Relaxed surfaces of TlSiGaTe4 (I-4)

Miller indices refer to the conventional cell with roughly a = 7.3 Å, c = 9.1 Å. A slab's termination, or an adsorbate's site, needn't be the most stable one. Unless it was free, the lattice is the bulk crystal's, which may come from another functional.

A (100) slab (4 Ga, 4 Si, 16 Te and 4 Tl atoms), relaxed in r2SCAN:
28
Lattice="7.4134 0 0 0 9.1136 0 0 0 28.7696" pbc="T T F"
Te 5.981 5.904 7.24
Te 1.944 3.743 7.481
Tl 0.136 8.384 8.558
Si 7.272 4.555 8.761
Ga 3.448 2.769 9.292
Te 5.942 2.66 9.89
Te 1.201 5.767 10.604
Te 2.099 1.395 11.023
Te 5.27 7.83 11.164
Si 3.656 0.108 12.538
Tl 3.901 4.516 12.491
Ga 7.342 6.942 12.584
Te 2.05 7.858 13.935
Te 5.115 1.491 14.068
Te 6.005 6.048 14.702
Te 1.656 3.301 14.835
Ga 3.778 2.385 16.185
Si 0.051 4.664 16.231
Tl 7.219 9.073 16.279
Te 5.85 3.273 17.605
Te 1.608 5.952 17.747
Te 2.506 1.21 18.166
Te 5.178 7.217 18.879
Ga 0.259 7.325 19.477
Si 3.849 9.112 20.009
Tl 3.571 3.827 20.211
Te 1.763 8.3 21.289
Te 5.139 1.347 21.529

A (103) slab (4 Ga, 4 Si, 16 Te and 4 Tl atoms), relaxed in r2SCAN with the first 11 atoms held:
28
Lattice="7.4134 0 0 3.7067 12.0175 0 0 0 26.484" pbc="T T F"
Te 5.789 10.261 11.05
Si 3.707 0.026 11.788
Te 2.337 2.045 12.43
Ga 3.707 4.32 12.491
Te 9.038 5.935 12.822
Tl 3.707 8.613 13.194
Te 8.783 11.055 13.662
Te 5.789 3.401 13.861
Si 7.413 5.183 14.599
Te 6.044 7.202 15.241
Ga 7.413 9.477 15.302
Te 5.498 7.487 7.416
Tl 7.102 10.079 7.922
Te 2.122 5.228 8.01
Si 3.749 6.762 8.942
Te 9.518 8.619 9.806
Te 5.529 0.892 10.243
Tl 7.724 3.979 10.231
Ga 10.706 10.786 10.396
Te 5.1 5.959 10.991
Te 4.58 11.995 14.549
Ga 7.232 1.992 15.886
Tl 3.502 1.257 16.064
Te 8.588 4.101 16.534
Te 9.807 8.7 16.464
Si 3.843 10.756 16.66
Te 6.181 10.327 17.555
Te 6.388 0.616 17.918

A (112) slab (6 Ga, 6 Si, 24 Te and 6 Tl atoms), relaxed in r2SCAN with the first 14 atoms held:
42
Lattice="6.9458 0 0 0 10.4841 0 0 0 35.1546" pbc="T T F"
Te 5.629 10.304 14.198
Te 2.962 7.359 14.315
Te 6.39 5.422 14.859
Tl 1.934 0 15.222
Si 1.934 5.242 15.222
Ga 5.406 7.863 15.222
Te 6.645 8.367 17.517
Te 2.64 5.062 17.637
Te 6.918 2.117 17.754
Te 3.4 0.18 18.298
Si 5.89 0 18.661
Ga 2.417 2.621 18.661
Tl 5.89 5.242 18.661
Te 3.656 3.125 20.956
Te 2.257 3.484 7.191
Te 5.8 5.297 7.86
Te 2.186 7.694 8.004
Tl 0.661 0.948 8.227
Si 1.327 5.316 8.478
Ga 4.562 7.303 8.836
Te 6.059 8.605 10.488
Te 6.072 2.221 10.994
Te 1.745 5.178 10.982
Te 2.538 0.28 11.206
Si 4.993 0.053 11.748
Ga 1.631 2.692 11.843
Tl 5.133 5.388 11.75
Te 2.777 3.107 14.187
Te 6.62 10.305 21.037
Te 4.092 7.307 21.432
Te 0.527 5.633 21.807
Tl 2.975 10.429 22.113
Si 2.988 5.211 22.265
Ga 6.494 8.016 22.35
Te 0.621 2.296 23.326
Te 3.562 4.847 24.732
Te 0.532 8.804 24.668
Si 6.658 0.722 25.071
Ga 2.578 2.404 25.141
Tl 0.033 4.92 25.227
Te 4.189 0.317 25.278
Te 0.837 1.777 27.078
